Relaxed surfaces of Fe2ScGe (P63/mmc)

Miller indices refer to the conventional cell with roughly a = 4.1 Å, c = 8.2 Å. A slab's termination, or an adsorbate's site, needn't be the most stable one. Unless it was free, the lattice is the bulk crystal's, which may come from another functional.

A (0001) slab (8 Fe, 4 Ge and 4 Sc atoms, net moment 16 μB), relaxed in r2SCAN with the first 8 atoms held:
16
Lattice="4.1217 0 0 -2.0608 3.5695 0 0 0 30.504" pbc="T T F"
Sc 0 2.38 11.783
Fe 2.061 1.19 13.513
Ge 0 0 13.95
Fe 0 2.38 14.387
Sc 2.061 1.19 16.117
Fe 0 2.38 17.846
Ge 0 0 18.283
Fe 2.061 1.19 18.721
Sc 2.061 1.19 7.615
Fe 0 2.38 9.193
Ge 0 0 9.298
Fe 2.061 1.19 10.034
Sc 0 2.38 20.513
Fe 2.061 1.19 22.223
Ge 0 0 22.656
Fe 0 2.38 23.008
